Relaxed structures from a DFT study of an O vacancy holding one H in amorphous In-Zn oxide (In:Zn = 1:5)

They can include metastable forms and reference structures, such as a clean host or a free molecule. Learned potentials proposed many of the starting structures, and made any amorphous part.

A periodic cell (HIn12O77Zn60, charge +1), relaxed in r2SCAN:
150
Lattice="12.2209 0 0 0 12.2209 0 0 0 12.2209" pbc="T T T"
O 3.09 0.45 0.031
Zn 7.627 1.096 0
Zn 3.467 5.945 0.323
In 4.89 11.622 0.254
O 5.649 1.725 0.409
Zn 10.511 6.143 0.441
Zn 6.457 5.494 0.521
O 2.912 4.035 0.633
O 0.259 5.834 0.61
Zn 3.6 2.201 0.678
O 0.434 10.165 0.655
O 11.935 0.662 0.779
Zn 10.278 1.919 0.791
Zn 1.496 11.844 0.874
Zn 0.31 3.832 0.984
In 10.745 11.128 0.972
O 9.123 0.249 1.096
O 8.394 5.788 1.103
O 10.345 7.989 1.067
O 7.078 9.156 1.173
In 4.913 8.525 1.286
Zn 1.16 8.565 1.312
O 2.896 7.655 1.367
Zn 8.379 7.769 1.567
O 10.807 3.352 1.948
O 5.412 4.731 1.95
O 4.891 10.603 2.134
In 5.929 2.776 2.345
O 7.996 2.821 2.281
O 3.785 2.408 2.648
Zn 2.976 4.264 2.616
Zn 9.122 4.533 2.562
Zn 0.252 5.857 2.659
Zn 8.571 0.988 2.759
O 1.971 11.747 2.784
O 1.019 4.08 2.948
Zn 6.663 10.171 2.879
O 0.607 7.769 3.02
O 10.857 10.479 3.012
O 5.614 7.67 3.116
O 10.615 6.002 3.328
In 10.761 8.186 3.329
O 8.665 8.648 3.438
Zn 5.142 5.865 3.486
Zn 2.578 7.587 3.454
Zn 3.506 10.773 3.477
O 7.544 11.755 3.528
Zn 11.443 2.552 3.68
Zn 0.225 11.432 3.703
O 3.14 5.807 3.815
Zn 9.116 10.595 3.916
In 2.6 1.322 3.959
O 9.756 1.557 4.177
O 0.515 1.163 4.301
O 6.222 2.142 4.367
Zn 7.062 7.969 4.379
O 2.913 9.2 4.451
Zn 8.094 2.764 4.643
O 8.496 4.638 4.574
O 4.109 -0.001 4.767
Zn 6.149 0.202 4.759
Zn 1.219 4.159 4.956
O 6.311 9.744 4.995
Zn 10.372 5.14 5.066
O 5.271 4.897 5.173
O 2.743 2.972 5.38
Zn 4.782 3.051 5.385
O 11.569 3.623 5.415
O 10.841 8.236 5.521
Zn 4.569 9.119 5.551
O 0.278 10.853 5.61
O 9.311 11.016 5.806
Zn 7.034 5.176 5.853
Zn 3.529 5.722 5.854
O 1.285 5.826 6.009
Zn 0.831 0.487 6.143
In 9.764 0.766 6.083
O 7.33 7.097 6.067
Zn 0.135 7.277 6.065
Zn 1.819 9.858 6.052
O 4.22 7.441 6.531
O 8.474 2.259 6.609
Zn 9.209 7.414 6.574
Zn 10.849 9.961 6.598
O 6.431 12.148 6.726
In 7.447 10.305 6.773
In 4.261 0.009 6.98
O 10.126 5.725 6.96
O 3.528 10.182 7.002
O 4.828 2.123 7.123
O 11.479 1.017 7.173
O 2.303 0.74 7.338
Zn 11.611 2.969 7.255
Zn 8.996 4.068 7.362
O 1.066 8.424 7.411
Zn 5.995 7.473 7.472
Zn 6.721 2.215 7.594
O 7.081 4.243 7.604
O 8.975 9.061 7.574
O 3.201 4.872 7.683
In 2.9 2.747 7.75
Zn 2.916 8.096 7.775
Zn 1.235 5.232 7.865
O 6.139 9.356 8.124
O 0.944 3.303 8.366
O 11.341 10.51 8.453
Zn 0.033 0.022 8.71
O 10.267 3.471 8.758
Zn 4.457 10.045 8.84
Zn 12.205 8.829 9.028
O 8.353 6.416 9.123
O 5.538 6.507 9.094
Zn 3.833 5.782 9.218
In 10.322 5.955 9.205
O 4.663 11.919 9.242
Zn 6.92 5.173 9.303
O 0.159 5.709 9.37
Zn 8.672 8.297 9.353
O 7.133 1.797 9.507
O 3.603 8.441 9.541
H 6.753 9.297 9.508
In 9.548 11.197 9.51
Zn 6.648 12.122 9.533
Zn 9.231 2.046 9.75
O 10.576 8.002 9.846
O 10.691 0.735 9.983
O 3.755 2.556 10.03
Zn 11.831 3.795 9.996
O 1.309 0.062 10.104
Zn 3.104 0.622 10.113
O 7.094 8.9 10.393
Zn 5.372 7.844 10.517
Zn 5.701 2.689 10.656
O 2.7 5.635 10.719
O 0.846 8.382 10.84
Zn 2.414 3.679 10.932
Zn 0.915 6.41 11.043
Zn 0.077 1.119 11.136
O 6.687 4.356 11.088
O 10.279 4.999 11.135
Zn 2.576 9.093 11.088
O 0.61 3.019 11.431
O 9.774 10.253 11.509
O 6.755 11.692 11.514
Zn 8.578 4.286 11.625
Zn 11.13 8.743 11.596
O 8.944 2.399 11.66
O 4.205 9.727 11.815
Zn 7.817 10.071 11.859
O 5.199 6.875 12.189

A periodic cell (HIn12O77Zn60, charge +1), relaxed in HSE06:
150
Lattice="12.2209 0 0 0 12.2209 0 0 0 12.2209" pbc="T T T"
O 3.112 0.442 0.037
Zn 7.628 1.099 0.026
Zn 3.464 5.955 0.31
In 4.884 11.597 0.258
O 5.666 1.747 0.426
Zn 10.5 6.138 0.443
Zn 6.454 5.49 0.517
O 2.944 4.036 0.629
O 0.244 5.831 0.604
Zn 3.634 2.198 0.685
O 0.431 10.171 0.655
O 11.937 0.66 0.768
Zn 10.274 1.912 0.798
Zn 1.498 11.848 0.881
Zn 0.292 3.833 0.988
In 10.754 11.135 0.976
O 9.134 0.247 1.111
O 8.403 5.776 1.103
O 10.349 7.987 1.069
O 7.081 9.149 1.165
In 4.919 8.516 1.284
Zn 1.141 8.561 1.311
O 2.895 7.669 1.357
Zn 8.39 7.771 1.57
O 10.801 3.342 1.96
O 5.44 4.723 1.959
O 4.891 10.592 2.128
O 7.992 2.797 2.294
In 5.935 2.78 2.357
Zn 2.967 4.255 2.613
Zn 9.108 4.521 2.57
O 3.79 2.405 2.657
Zn 0.236 5.863 2.651
Zn 8.568 0.969 2.776
O 1.973 11.754 2.787
O 1.017 4.093 2.939
Zn 6.659 10.155 2.874
O 0.599 7.774 3.019
O 10.857 10.482 3.006
O 5.63 7.667 3.101
O 10.612 6.012 3.338
In 10.761 8.184 3.334
Zn 2.574 7.592 3.438
O 8.673 8.645 3.439
Zn 5.132 5.866 3.477
Zn 3.506 10.779 3.472
O 7.54 11.734 3.528
Zn 11.43 2.535 3.696
Zn 0.229 11.43 3.709
O 3.141 5.812 3.803
Zn 9.121 10.586 3.928
In 2.607 1.322 3.958
O 9.749 1.536 4.199
O 0.534 1.166 4.296
O 6.223 2.136 4.364
Zn 7.066 7.967 4.382
O 2.917 9.202 4.445
O 8.496 4.624 4.579
Zn 8.096 2.752 4.653
O 4.102 0.005 4.765
Zn 6.147 0.197 4.758
Zn 1.21 4.156 4.947
O 6.315 9.729 5.001
Zn 10.37 5.13 5.068
O 5.265 4.896 5.167
O 2.742 2.971 5.368
Zn 4.781 3.049 5.379
O 11.565 3.613 5.418
O 10.843 8.236 5.514
Zn 4.564 9.12 5.554
O 0.282 10.855 5.612
Zn 7.025 5.171 5.848
Zn 3.527 5.725 5.848
O 9.302 11.027 5.815
O 1.275 5.822 6.002
Zn 1.823 9.86 6.044
Zn 0.819 0.49 6.139
In 9.746 0.764 6.103
O 7.325 7.086 6.064
Zn 0.14 7.288 6.078
O 4.214 7.442 6.533
O 8.469 2.253 6.619
Zn 9.202 7.407 6.574
Zn 10.836 9.962 6.601
O 6.416 12.125 6.717
In 7.442 10.3 6.771
In 4.262 0.018 6.974
O 10.133 5.726 6.961
O 3.532 10.195 6.997
O 4.824 2.124 7.121
O 11.468 1.007 7.167
O 2.313 0.751 7.312
Zn 11.608 2.955 7.263
Zn 8.995 4.073 7.371
O 1.07 8.432 7.414
Zn 5.987 7.472 7.471
Zn 6.714 2.237 7.61
O 7.085 4.25 7.604
O 8.969 9.063 7.555
In 2.894 2.745 7.723
O 3.195 4.86 7.679
Zn 2.922 8.121 7.775
Zn 1.23 5.214 7.853
O 6.15 9.351 8.119
O 0.951 3.295 8.355
O 11.33 10.507 8.464
Zn 0.02 0.017 8.72
O 10.263 3.464 8.756
Zn 4.474 10.056 8.819
Zn 12.207 8.835 9.037
O 8.367 6.425 9.089
O 5.53 6.503 9.097
Zn 3.844 5.74 9.217
In 10.323 5.97 9.203
O 4.664 11.926 9.233
Zn 6.932 5.194 9.3
Zn 8.674 8.304 9.335
O 0.15 5.709 9.355
O 7.128 1.801 9.514
O 3.614 8.462 9.535
H 6.762 9.298 9.509
In 9.554 11.209 9.525
Zn 6.643 12.13 9.549
Zn 9.231 2.042 9.755
O 10.576 8.004 9.848
O 10.696 0.736 9.986
O 3.759 2.569 10.045
Zn 11.823 3.809 9.992
O 1.32 0.081 10.092
Zn 3.116 0.638 10.114
O 7.098 8.905 10.386
Zn 5.372 7.846 10.513
Zn 5.708 2.699 10.673
O 2.695 5.642 10.713
Zn 2.41 3.685 10.944
O 0.846 8.382 10.852
Zn 0.905 6.409 11.03
Zn 0.09 1.125 11.131
O 6.701 4.368 11.081
O 10.271 5.015 11.115
Zn 2.587 9.082 11.078
O 0.599 3.032 11.43
O 9.776 10.269 11.523
O 6.738 11.7 11.536
Zn 8.587 4.28 11.636
Zn 11.116 8.754 11.596
O 8.947 2.396 11.664
O 4.212 9.715 11.827
Zn 7.81 10.078 11.854
O 5.201 6.878 12.188

A periodic cell (HIn12O77Zn60, charge +1), relaxed in r2SCAN:
150
Lattice="12.2209 0 0 0 12.2209 0 0 0 12.2209" pbc="T T T"
In 4.676 11.842 0.04
O 2.631 0.537 0.057
Zn 7.879 1.099 0.131
O 3.833 9.872 0.202
O 5.178 1.828 0.268
Zn 3.551 5.833 0.356
Zn 10.422 6.181 0.455
Zn 6.624 5.477 0.595
O 2.68 4.059 0.698
O 0.215 6.044 0.671
O 0.393 9.89 0.695
Zn 10.497 1.833 0.829
Zn 3.283 2.196 0.767
O 12.024 0.516 0.912
In 10.778 11 1.013
Zn 1.557 11.456 1.044
Zn 0.396 3.992 1.084
O 10.372 8.059 1.087
O 7.054 9.154 1.051
O 9.316 0.19 1.216
Zn 1.089 8.127 1.242
O 8.478 5.869 1.27
In 4.932 8.446 1.291
O 2.934 7.454 1.394
O 7.813 2.43 1.637
Zn 8.407 7.857 1.616
O 5.426 4.699 1.922
O 10.775 3.32 2.062
O 5.079 11.348 2.099
In 5.843 2.674 2.178
Zn 6.837 10.616 2.232
Zn 9.329 4.679 2.644
O 3.728 2.453 2.703
Zn 2.971 4.296 2.685
Zn 8.683 1.1 2.799
Zn 0.278 5.862 2.926
O 2.056 11.682 2.896
O 1.012 4.111 3.033
O 5.658 7.632 3.077
O 10.947 10.471 3.098
O 0.671 7.748 3.171
Zn 2.704 7.611 3.439
In 10.821 8.243 3.371
O 8.743 8.71 3.423
Zn 3.755 10.8 3.371
O 7.694 11.76 3.404
Zn 5.207 5.817 3.499
O 10.645 6.064 3.515
Zn 0.269 11.496 3.735
Zn 11.333 2.46 3.864
O 3.205 5.81 3.852
In 2.636 1.272 3.985
Zn 9.157 10.638 3.964
O 6.28 2.144 4.215
Zn 7.056 8.213 4.292
O 3.142 9.24 4.335
O 0.573 1.187 4.396
O 9.666 1.491 4.405
O 8.586 4.485 4.504
Zn 6.215 0.125 4.553
O 4.217 0.032 4.816
Zn 8.072 2.658 4.844
Zn 1.187 4.012 5.038
O 6.306 9.918 4.974
O 5.355 4.884 5.214
Zn 10.363 5.169 5.248
Zn 4.849 3.018 5.304
O 2.783 2.915 5.444
O 11.517 3.627 5.503
O 10.907 8.266 5.607
Zn 4.698 9.099 5.615
O 0.534 10.875 5.585
Zn 7.189 5.182 5.712
Zn 3.439 5.688 5.834
O 7.466 7.113 5.886
Zn 2.029 9.788 5.933
O 9.423 10.898 5.872
H 7.193 0.093 5.964
O 1.217 5.73 6.001
Zn 0.26 7.311 6.06
Zn 0.967 0.457 6.292
O 4.145 7.392 6.442
Zn 11.16 10.076 6.414
In 9.558 0.657 6.462
Zn 9.245 7.603 6.551
In 7.375 10.393 6.748
O 8.399 2.334 6.783
In 4.353 12.17 6.945
O 3.627 10.181 7.002
O 11.522 1.006 7.073
O 4.931 2.066 7.057
O 10.015 5.836 7.132
Zn 5.909 7.058 7.193
Zn 11.649 2.925 7.322
O 1.327 8.362 7.333
O 2.468 0.7 7.557
Zn 9.057 4.102 7.577
O 7.154 4.488 7.638
Zn 6.653 2.541 7.737
O 3.179 4.888 7.651
O 6.152 8.922 7.713
In 2.979 2.78 7.755
O 8.855 9.158 7.813
Zn 1.171 5.211 7.89
Zn 3.218 8.328 7.879
O 6.108 11.579 8.014
O 11.674 10.395 8.288
O 0.988 3.304 8.389
O 9.564 0.03 8.741
Zn 11.776 0.099 8.752
O 10.264 3.2 8.803
O 5.517 6.419 9.048
Zn 7.541 8.253 8.982
Zn 0.371 8.781 8.975
Zn 5.131 10.068 9.079
Zn 3.809 5.713 9.212
In 10.249 6.32 9.315
In 9.862 10.207 9.336
O 0.046 5.715 9.389
Zn 6.969 5.2 9.457
Zn 9.078 1.713 9.57
O 7 1.966 9.582
O 8.264 6.618 9.561
Zn 2.769 0.498 9.738
O 3.812 8.636 9.658
Zn 6.316 0.167 9.757
O 10.797 8.275 9.81
O 3.641 2.602 9.911
O 0.904 0.244 10.005
Zn 11.607 3.838 10.091
O 4.396 11.778 10.095
O 6.619 9.272 10.362
Zn 5.401 7.736 10.521
O 2.725 5.606 10.738
Zn 5.54 2.741 10.771
O 1.028 8.317 10.798
Zn 2.332 3.663 10.877
Zn 0.939 6.359 11.024
O 10.199 5.056 11.116
O 6.792 4.302 11.189
Zn 2.698 9.094 11.165
O 9.347 2.152 11.452
O 0.504 3.143 11.512
Zn 8.671 3.952 11.498
O 9.731 10.258 11.454
Zn 0.705 1.195 11.588
Zn 11.295 8.745 11.65
O 6.829 11.891 11.623
Zn 7.734 10.128 11.677
O 5.274 6.804 12.193

A periodic cell (HIn12O77Zn60, charge +1), relaxed in HSE06:
150
Lattice="12.2209 0 0 0 12.2209 0 0 0 12.2209" pbc="T T T"
O 5.269 6.887 0.017
O 3.785 9.848 0.046
In 4.667 11.77 0.004
O 2.673 0.567 0.052
Zn 7.829 1.082 0.151
O 5.248 1.756 0.31
Zn 3.549 5.932 0.343
Zn 10.39 6.152 0.44
Zn 6.599 5.519 0.59
O 2.858 4.088 0.657
O 0.132 5.872 0.662
O 0.409 10.004 0.668
Zn 10.433 1.815 0.819
Zn 3.365 2.206 0.761
O 12.003 0.555 0.874
O 7.113 9.129 1.036
In 10.781 11.024 1
Zn 0.253 3.892 1.109
O 10.403 8.043 1.079
Zn 1.544 11.578 1.057
O 9.295 0.163 1.221
O 8.49 5.854 1.265
In 4.922 8.586 1.313
O 2.942 7.537 1.441
Zn 1.237 8.439 1.353
Zn 8.443 7.847 1.602
O 7.816 2.405 1.66
O 5.512 4.712 1.972
O 5.032 10.873 2.021
O 10.734 3.268 2.093
In 5.873 2.707 2.207
Zn 6.888 10.519 2.309
Zn 2.961 4.293 2.638
O 3.757 2.447 2.71
Zn 9.324 4.69 2.668
Zn 8.678 1.078 2.811
Zn 0.279 5.914 2.753
O 2.076 11.711 2.907
O 1.013 4.135 2.98
O 5.632 7.678 3.087
O 0.671 7.793 3.135
O 10.959 10.477 3.079
In 10.822 8.236 3.365
O 8.754 8.715 3.421
Zn 3.734 10.795 3.436
O 7.678 11.75 3.416
Zn 5.205 5.853 3.503
O 10.674 6.066 3.503
Zn 2.717 7.584 3.484
Zn 0.283 11.494 3.75
O 3.206 5.78 3.85
Zn 11.314 2.429 3.9
In 2.651 1.301 3.995
Zn 9.18 10.644 3.977
O 6.302 2.153 4.23
Zn 7.06 8.198 4.294
O 0.598 1.19 4.395
O 9.657 1.454 4.427
O 3.103 9.226 4.379
O 8.606 4.481 4.527
Zn 6.26 0.153 4.613
O 4.245 0.044 4.798
Zn 8.099 2.654 4.872
Zn 1.185 4.052 4.981
O 6.322 9.91 4.989
O 5.367 4.898 5.22
Zn 10.396 5.169 5.238
Zn 4.86 3.036 5.306
O 2.787 2.938 5.431
O 11.531 3.618 5.5
O 10.906 8.261 5.596
Zn 4.697 9.106 5.616
O 0.525 10.885 5.596
Zn 7.199 5.183 5.723
Zn 3.451 5.665 5.839
O 7.467 7.111 5.895
O 9.419 10.898 5.883
H 7.233 0.104 6.011
O 1.215 5.729 6.008
Zn 2.013 9.798 5.96
Zn 0.261 7.31 6.055
Zn 0.96 0.473 6.289
O 4.15 7.383 6.419
Zn 11.154 10.069 6.415
In 9.555 0.64 6.492
Zn 9.245 7.597 6.563
O 8.41 2.315 6.806
In 7.369 10.376 6.755
In 4.352 12.183 6.938
O 3.63 10.202 6.998
O 11.515 0.993 7.081
O 4.926 2.071 7.055
O 10.026 5.828 7.128
Zn 5.897 7.056 7.2
Zn 11.655 2.91 7.322
O 1.307 8.363 7.339
O 2.482 0.722 7.53
Zn 9.062 4.095 7.587
O 7.16 4.471 7.645
Zn 6.653 2.532 7.748
In 2.981 2.793 7.749
O 3.181 4.89 7.672
O 6.142 8.919 7.703
Zn 3.209 8.32 7.828
O 8.844 9.169 7.817
Zn 1.167 5.201 7.894
O 6.103 11.579 7.987
O 11.659 10.375 8.295
O 0.997 3.298 8.37
O 9.567 0.014 8.755
Zn 11.787 0.071 8.752
O 10.273 3.185 8.805
Zn 7.53 8.256 8.984
Zn 0.326 8.739 8.975
Zn 5.108 10.061 9.049
O 5.511 6.434 9.069
Zn 3.797 5.742 9.224
In 10.24 6.308 9.306
In 9.857 10.197 9.334
O 0.034 5.714 9.396
Zn 6.954 5.21 9.454
O 8.263 6.609 9.508
Zn 9.074 1.706 9.569
O 6.987 1.952 9.592
O 3.791 8.606 9.603
Zn 6.314 0.148 9.747
Zn 2.79 0.548 9.739
O 10.755 8.259 9.799
O 3.635 2.612 9.926
O 0.928 0.238 9.992
Zn 11.609 3.848 10.095
O 4.4 11.785 10.066
O 6.615 9.286 10.344
Zn 5.38 7.769 10.539
O 2.7 5.67 10.744
Zn 5.539 2.722 10.8
O 0.951 8.3 10.824
Zn 2.363 3.719 10.92
Zn 2.634 9.089 11.047
O 10.158 5.043 11.078
Zn 0.889 6.339 11.082
O 6.762 4.313 11.194
O 9.753 10.258 11.446
Zn 0.708 1.214 11.548
O 9.296 2.139 11.456
O 0.529 3.148 11.515
Zn 8.638 3.943 11.492
Zn 11.281 8.737 11.649
O 6.806 11.859 11.624
Zn 7.738 10.117 11.677

A periodic cell (HIn12O77Zn60, charge +1), relaxed in r2SCAN:
150
Lattice="12.2209 0 0 0 12.2209 0 0 0 12.2209" pbc="T T T"
O 3.089 0.475 0.005
O 5.18 6.8 0.009
Zn 7.665 1.168 0.084
Zn 3.419 5.925 0.323
In 4.922 11.687 0.269
O 5.627 1.75 0.413
Zn 10.492 6.148 0.46
O 2.815 4.024 0.627
Zn 6.471 5.447 0.563
O 0.225 5.841 0.619
O 0.417 10.146 0.644
O 11.966 0.668 0.738
Zn 3.582 2.223 0.662
Zn 10.327 1.949 0.801
Zn 1.52 11.816 0.83
Zn 0.361 3.85 1.01
In 10.749 11.143 1.012
O 9.184 0.309 1.135
O 8.419 5.777 1.117
O 10.362 8.007 1.062
In 4.932 8.549 1.238
O 7.095 9.16 1.179
O 2.901 7.647 1.327
Zn 1.177 8.559 1.308
Zn 8.397 7.783 1.544
O 10.818 3.37 1.98
O 5.393 4.7 1.971
O 4.943 10.656 2.127
O 7.983 2.789 2.216
In 5.925 2.76 2.377
O 3.787 2.404 2.64
Zn 2.974 4.246 2.62
Zn 9.126 4.497 2.572
Zn 0.252 5.846 2.701
O 1.99 11.791 2.743
Zn 8.59 1.009 2.798
Zn 6.702 10.213 2.846
O 1.014 4.065 2.978
O 0.626 7.761 3.019
O 10.884 10.494 3.036
O 5.603 7.623 3.052
In 10.786 8.178 3.311
O 10.633 6.004 3.403
Zn 2.627 7.573 3.399
O 8.707 8.647 3.437
Zn 3.536 10.816 3.431
Zn 5.129 5.841 3.511
Zn 0.256 11.495 3.648
O 7.571 11.78 3.566
Zn 11.436 2.56 3.718
O 3.129 5.786 3.796
Zn 9.13 10.597 3.914
In 2.627 1.327 3.975
O 9.775 1.54 4.232
O 0.539 1.193 4.329
Zn 7.062 7.931 4.278
O 2.951 9.209 4.325
O 6.236 2.161 4.403
O 8.539 4.57 4.56
Zn 8.118 2.709 4.727
O 4.108 0.001 4.786
Zn 6.113 0.216 4.757
O 6.328 9.72 4.869
Zn 1.187 4.091 4.987
Zn 10.376 5.128 5.142
O 5.265 4.907 5.218
O 2.75 2.96 5.408
Zn 4.79 3.055 5.453
O 11.54 3.591 5.495
O 10.878 8.241 5.524
Zn 4.591 9.124 5.477
O 0.376 10.893 5.526
Zn 7.083 5.103 5.807
Zn 3.414 5.695 5.834
O 9.363 10.966 5.823
Zn 1.889 9.844 5.92
O 1.229 5.772 5.995
O 7.366 7.038 5.958
In 9.789 0.728 6.14
Zn 0.217 7.313 6.052
Zn 0.885 0.505 6.169
O 4.093 7.435 6.396
Zn 11.049 10.014 6.414
Zn 9.23 7.456 6.466
In 7.41 10.27 6.645
O 8.492 2.21 6.667
O 6.435 12.11 6.709
O 3.547 10.163 6.893
O 10.039 5.758 7.056
In 4.278 12.132 7.078
O 11.516 0.962 7.228
O 4.834 2.075 7.161
Zn 5.833 7.231 7.209
Zn 11.646 2.918 7.34
O 1.18 8.444 7.348
O 2.329 0.723 7.404
Zn 9.035 4.044 7.479
Zn 6.725 2.161 7.6
O 7.115 4.218 7.592
O 8.857 8.993 7.612
O 3.149 4.865 7.669
In 2.907 2.739 7.79
Zn 3.103 8.39 7.795
O 6.099 9.112 7.812
Zn 1.17 5.238 7.88
O 11.447 10.453 8.295
O 0.956 3.334 8.447
Zn 0.041 12.15 8.739
O 10.259 3.296 8.787
O 5.49 6.409 8.966
Zn 7.591 8.26 8.971
Zn 0.154 8.798 8.974
Zn 3.714 5.867 9.17
In 10.204 6.367 9.228
Zn 6.881 5.1 9.288
O 0.034 5.848 9.32
Zn 5.082 9.901 9.328
In 9.543 10.337 9.258
O 4.755 11.823 9.293
O 8.195 6.511 9.372
O 7.148 1.746 9.513
O 3.716 8.437 9.594
Zn 6.787 12.051 9.603
Zn 9.164 1.971 9.748
O 10.593 8.351 9.788
O 3.736 2.517 10.038
Zn 11.64 3.984 10.04
O 1.314 0.061 10.114
Zn 3.153 0.538 10.1
O 10.685 0.668 10.102
Zn 5.41 7.6 10.524
O 6.664 9.093 10.458
H 10.337 0.007 10.724
Zn 5.688 2.645 10.674
O 2.647 5.629 10.705
O 0.887 8.379 10.819
Zn 2.363 3.67 10.87
O 10.217 5.154 11.038
Zn 0.874 6.41 11.037
Zn 0.23 1.229 11.148
O 6.671 4.323 11.091
Zn 2.611 9.088 11.072
O 0.519 3.128 11.394
O 9.772 10.33 11.532
Zn 8.58 4.316 11.562
Zn 11.181 8.823 11.621
O 6.822 11.758 11.594
O 8.998 2.437 11.652
Zn 7.783 10.031 11.783
O 4.116 9.831 11.9

A periodic cell (HIn12O77Zn60, charge +1), relaxed in HSE06:
150
Lattice="12.2209 0 0 0 12.2209 0 0 0 12.2209" pbc="T T T"
O 3.107 0.465 0.007
O 5.174 6.81 0.002
Zn 7.669 1.186 0.133
Zn 3.414 5.931 0.316
In 4.919 11.664 0.272
O 5.626 1.767 0.421
Zn 6.457 5.448 0.55
Zn 10.485 6.145 0.461
O 2.831 4.02 0.625
O 0.214 5.838 0.612
O 0.421 10.146 0.644
O 11.978 0.663 0.733
Zn 3.603 2.217 0.671
Zn 10.332 1.936 0.804
Zn 1.528 11.814 0.841
Zn 0.348 3.853 1.012
In 10.764 11.146 1.011
O 8.42 5.757 1.113
O 10.364 8.003 1.06
O 9.206 0.303 1.153
In 4.933 8.539 1.245
O 7.096 9.147 1.166
O 2.898 7.647 1.332
Zn 1.163 8.551 1.314
Zn 8.407 7.782 1.545
O 10.81 3.358 1.992
O 5.41 4.692 1.973
O 4.95 10.652 2.125
O 7.965 2.745 2.179
In 5.921 2.763 2.38
O 3.788 2.401 2.649
Zn 2.959 4.235 2.622
Zn 9.1 4.461 2.565
Zn 0.234 5.852 2.695
O 1.997 11.794 2.75
Zn 8.593 0.991 2.812
Zn 6.703 10.195 2.838
O 1.006 4.076 2.973
O 5.623 7.615 3.039
O 0.617 7.766 3.025
O 10.89 10.495 3.027
In 10.783 8.175 3.317
O 10.631 6.018 3.413
Zn 2.622 7.576 3.395
O 8.714 8.646 3.433
Zn 3.542 10.819 3.428
Zn 5.119 5.839 3.5
O 7.573 11.758 3.563
Zn 11.425 2.546 3.735
Zn 0.264 11.489 3.656
O 3.129 5.787 3.791
Zn 9.141 10.59 3.919
In 2.631 1.325 3.975
O 0.555 1.194 4.325
O 9.759 1.53 4.255
Zn 7.07 7.928 4.283
O 2.962 9.21 4.328
O 6.242 2.157 4.391
O 8.534 4.547 4.548
Zn 6.114 0.212 4.748
O 4.104 0.009 4.78
Zn 8.115 2.694 4.758
O 6.335 9.705 4.87
Zn 1.18 4.091 4.982
Zn 10.368 5.119 5.136
O 5.267 4.904 5.211
O 2.751 2.961 5.392
Zn 4.79 3.053 5.443
O 11.535 3.587 5.497
O 10.879 8.241 5.522
Zn 4.594 9.127 5.492
O 0.385 10.892 5.531
Zn 7.083 5.1 5.801
Zn 3.417 5.696 5.831
O 9.363 10.976 5.825
Zn 1.904 9.851 5.921
O 1.222 5.77 5.995
O 7.365 7.028 5.958
Zn 0.222 7.322 6.061
Zn 0.876 0.505 6.168
In 9.774 0.725 6.158
O 4.091 7.433 6.404
Zn 11.05 10.016 6.412
Zn 9.225 7.457 6.481
In 7.408 10.269 6.634
O 8.489 2.201 6.686
O 6.425 12.089 6.689
O 3.558 10.178 6.898
O 10.042 5.76 7.054
In 4.287 12.143 7.069
O 11.505 0.954 7.22
O 4.837 2.079 7.156
Zn 5.83 7.226 7.213
Zn 11.643 2.906 7.346
O 2.348 0.732 7.373
O 1.178 8.455 7.351
Zn 9.037 4.052 7.496
Zn 6.719 2.188 7.627
O 7.122 4.228 7.596
O 8.853 9.012 7.602
O 3.149 4.848 7.664
In 2.907 2.733 7.77
Zn 3.1 8.397 7.79
O 6.106 9.107 7.789
Zn 1.168 5.219 7.874
O 11.436 10.455 8.3
O 0.967 3.323 8.425
O 10.258 3.285 8.789
Zn 0.019 12.151 8.751
O 5.485 6.425 8.984
Zn 7.592 8.282 8.972
Zn 0.148 8.809 8.98
Zn 3.742 5.8 9.175
In 10.206 6.38 9.23
In 9.535 10.354 9.248
Zn 6.891 5.132 9.29
O 0.024 5.841 9.312
O 8.207 6.53 9.322
Zn 5.077 9.916 9.271
O 4.768 11.834 9.284
O 7.148 1.748 9.524
O 3.715 8.477 9.584
Zn 6.801 12.053 9.631
Zn 9.167 1.958 9.757
O 10.585 8.355 9.782
O 3.736 2.532 10.04
Zn 11.622 3.994 10.044
O 1.324 0.083 10.096
Zn 3.165 0.554 10.099
O 10.693 0.661 10.116
O 6.654 9.122 10.44
Zn 5.383 7.644 10.527
Zn 5.695 2.648 10.691
O 2.647 5.631 10.7
H 10.347 12.211 10.722
O 0.882 8.38 10.823
Zn 2.355 3.672 10.88
O 10.203 5.173 11.024
Zn 0.872 6.412 11.022
Zn 0.238 1.228 11.148
O 6.683 4.332 11.082
Zn 2.611 9.096 11.061
O 0.507 3.133 11.392
O 9.779 10.345 11.538
Zn 8.586 4.306 11.585
Zn 11.165 8.836 11.615
O 6.812 11.777 11.627
O 9.009 2.433 11.654
Zn 7.776 10.045 11.779
O 4.101 9.818 11.938
